Relaxed surfaces of Si3Ni (R-3m)

Miller indices refer to the conventional cell with roughly a = 3.8 Å, c = 30.5 Å. A slab's termination, or an adsorbate's site, needn't be the most stable one. Unless it was free, the lattice is the bulk crystal's, which may come from another functional.

A (0001) slab (4 Ni and 12 Si atoms), relaxed in r2SCAN with the first 7 atoms held:
16
Lattice="3.8335 0 0 -1.9168 3.3199 0 0 0 31.4385" pbc="T T F"
Si 0 0 11.4
Si 0 0 13.753
Si 0 2.213 14.543
Si 0 2.213 16.896
Ni 0 0 17.713
Si 1.917 1.107 18.181
Si 0 0 20.021
Si 0 0 6.944
Ni 1.917 1.107 7.644
Si 0 2.213 8.31
Si 1.917 1.107 10.003
Ni 0 2.213 10.589
Ni 1.917 1.107 20.504
Si 0 2.213 21.311
Si 0 2.213 23.676
Si 1.917 1.107 24.338

A (0001) slab (4 Ni and 12 Si atoms), relaxed in r2SCAN:
16
Lattice="3.8335 0 0 -1.9168 3.3199 0 0 0 31.9511" pbc="T T F"
Si 0 0 6.952
Ni 1.917 1.107 7.442
Si 0 2.213 8.257
Si 0 2.213 10.619
Si 1.917 1.107 11.404
Si 1.917 1.107 13.759
Ni 0 2.213 14.584
Si 0 0 15.059
Si 0 2.213 16.893
Ni 0 0 17.367
Si 1.917 1.107 18.193
Si 1.917 1.107 20.547
Si 0 0 21.332
Si 0 0 23.694
Ni 1.917 1.107 24.509
Si 0 2.213 24.999

A (0 1 -1 14) slab (24 Ni and 72 Si atoms), relaxed in r2SCAN:
96
Lattice="7.6671 0 0 0 18.3892 0 0 0 25.0688" pbc="T T F"
Si 0.007 7.49 7.072
Si 3.84 7.522 7.077
Si 3.84 10.007 7.125
Ni 1.921 8.77 7.16
Ni 5.759 8.77 7.16
Si 0.007 10.002 7.151
Si 3.84 0.799 8.369
Si 1.91 2.161 8.581
Si 5.77 2.161 8.581
Si 0.007 0.766 8.741
Si 1.914 4.541 8.696
Si 5.766 4.541 8.696
Ni 3.84 5.882 8.703
Ni 0.007 5.882 8.809
Si 1.911 7.21 8.761
Si 5.769 7.21 8.761
Si 0.007 16.767 8.794
Ni 0.007 11.442 8.925
Ni 3.84 11.439 8.91
Si 1.926 10.129 8.981
Si 5.755 10.129 8.981
Si 1.924 12.609 9.172
Si 5.757 12.609 9.172
Si 3.84 17.625 10.234
Si 1.752 16.445 10.393
Si 5.929 16.445 10.393
Si 3.84 4.526 10.523
Si 3.84 1.919 10.595
Si 3.84 7.284 10.631
Ni 1.922 8.556 10.622
Ni 5.758 8.556 10.622
Ni 1.921 3.24 10.693
Ni 5.76 3.24 10.693
Si 0.007 4.563 10.662
Si 0.007 7.305 10.749
Si 0.007 9.94 10.711
Si 3.84 9.949 10.723
Si 0.007 1.908 10.781
Si 1.928 14.133 10.989
Si 5.752 14.133 10.989
Si 0.007 13.568 12.262
Si 3.84 13.587 12.27
Ni 3.84 0.461 12.374
Ni 3.84 5.814 12.366
Si 1.937 1.792 12.471
Si 5.744 1.792 12.471
Si 1.91 4.619 12.533
Si 5.77 4.619 12.533
Si 2.014 7.242 12.513
Si 5.667 7.242 12.513
Si 1.833 17.558 12.492
Si 5.847 17.558 12.492
Ni 0.007 0.597 12.639
Ni 0.007 5.95 12.631
Si 0.007 11.213 12.735
Si 3.84 11.232 12.742
Si 1.918 10.668 14.015
Si 5.762 10.668 14.015
Si 3.84 4.504 14.223
Si 3.84 1.849 14.342
Ni 1.926 3.172 14.312
Ni 5.754 3.172 14.312
Si 0.007 14.852 14.281
Si 3.84 14.861 14.294
Si 3.84 17.496 14.256
Si 0.007 4.492 14.41
Ni 1.924 16.244 14.383
Ni 5.756 16.244 14.383
Si 0.007 17.517 14.374
Si 0.007 1.886 14.482
Si 2.095 8.355 14.611
Si 5.585 8.355 14.611
Si 0.007 7.176 14.771
Si 1.923 12.192 15.832
Si 5.757 12.192 15.832
Si 1.921 14.672 16.024
Si 5.759 14.672 16.024
Ni 0.007 13.362 16.095
Ni 3.84 13.358 16.079
Ni 3.84 0.529 16.196
Si 3.84 8.034 16.21
Si 1.935 17.59 16.243
Si 5.745 17.59 16.243
Ni 0.007 0.53 16.301
Si 1.933 1.871 16.309
Si 5.748 1.871 16.309
Si 3.84 5.645 16.263
Si 1.936 4.251 16.423
Si 5.744 4.251 16.423
Si 0.007 5.612 16.635
Ni 1.926 16.03 17.845
Ni 5.755 16.03 17.845
Si 0.007 14.793 17.88
Si 3.84 14.799 17.853
Si 0.007 17.279 17.928
Si 3.84 17.311 17.932

A (01-18) slab (10 Ni and 30 Si atoms), relaxed in r2SCAN:
40
Lattice="3.8335 0 0 0 13.2855 0 0 0 25.9333" pbc="T T F"
Si 0 0.561 7.135
Ni 1.917 12.604 7.487
Si 0 11.343 7.772
Si 0 8.998 8.219
Ni 0 2.443 8.431
Si 1.917 3.631 8.367
Si 1.917 7.706 8.624
Si 1.917 1.191 8.841
Si 1.917 11.781 9.561
Si 1.917 5.584 9.733
Ni 0 10.576 10.024
Si 1.917 9.287 10.391
Si 0 1.685 10.616
Ni 1.917 0.324 10.92
Si 0 5.491 11.132
Si 0 12.493 11.394
Si 0 9.609 12.088
Si 0 3.402 12.268
Ni 1.917 8.482 12.526
Si 0 7.148 12.812
Si 1.917 12.809 13.121
Ni 0 11.475 13.408
Si 1.917 3.269 13.665
Si 1.917 10.348 13.845
Si 1.917 7.464 14.539
Si 1.917 1.18 14.801
Ni 0 6.348 15.013
Si 1.917 4.986 15.317
Si 0 10.67 15.542
Ni 1.917 9.381 15.909
Si 0 1.088 16.2
Si 0 8.176 16.372
Si 0 5.481 17.092
Si 0 12.251 17.31
Ni 1.917 4.229 17.502
Si 0 3.04 17.567
Si 1.917 10.959 17.714
Si 1.917 8.614 18.162
Ni 0 7.353 18.446
Si 1.917 6.111 18.799

A (0 1 -1 11) slab (10 Ni and 30 Si atoms), relaxed in r2SCAN:
40
Lattice="3.8335 0 0 1.9168 15.6943 0 0 0 23.6727" pbc="T T F"
Ni 1.917 12.963 7.312
Si 3.834 14.156 7.317
Si 3.833 11.653 7.589
Si 3.832 9.128 7.694
Si 3.832 6.453 7.946
Ni 1.915 7.832 7.913
Si 3.831 3.995 7.963
Si 1.914 2.618 8.193
Si 1.916 0.284 8.901
Si 1.916 11.903 9.318
Ni 3.834 10.542 9.572
Si 1.916 6.525 9.743
Si 1.917 9.317 9.699
Ni 3.833 5.23 9.979
Si 1.916 3.899 10.177
Si 1.916 15.685 10.276
Si 1.917 13.436 11.155
Ni 1.917 7.96 11.502
Si 3.834 9.341 11.532
Si 3.834 6.764 11.737
Si 3.833 4.024 11.935
Si 3.833 1.447 12.141
Ni 1.916 2.828 12.171
Si 3.834 13.046 12.518
Si 3.834 10.798 13.396
Si 1.917 6.889 13.496
Ni 3.835 5.558 13.694
Si 1.918 4.263 13.93
Si 1.916 1.471 13.974
Ni 3.833 0.246 14.101
Si 3.834 14.579 14.354
Si 1.918 10.504 14.772
Si 1.919 8.17 15.479
Si 3.835 4.335 15.727
Si 3.836 6.793 15.71
Ni 1.918 2.956 15.76
Si 3.835 1.66 15.978
Si 1.917 14.829 16.084
Si 1.916 12.326 16.356
Ni 3.833 13.519 16.361
